Relaxed crystal structures

CuInSiTe4 (I-4), relaxed in r2SCAN+rVV10:
{"group": "I-4", "cell": {"a": 6.192, "c": 11.266}, "sites": [["Cu", "2a", 0, 0, 0], ["In", "2b", 0, 0, 0.5], ["Si", "2c", 0, 0.5, 0.25], ["Te", "8g", 0.2335, 0.2324, 0.1383]]}

CuInSiTe4 (I-4), relaxed in r2SCAN+rVV10:
{"group": "I-4", "cell": {"a": 5.921, "c": 11.965}, "sites": [["Cu", "2a", 0, 0, 0], ["Si", "2b", 0, 0, 0.5], ["In", "2c", 0, 0.5, 0.25], ["Te", "8g", 0.2857, 0.2236, 0.1234]]}

BeIn2Te4 (I-4), relaxed in r2SCAN+rVV10:
{"group": "I-4", "cell": {"a": 6.026, "c": 12.187}, "sites": [["Be", "2a", 0, 0, 0], ["In", "2b", 0, 0, 0.5], ["In", "2c", 0, 0.5, 0.25], ["Te", "8g", 0.1986, 0.7487, 0.8736]]}
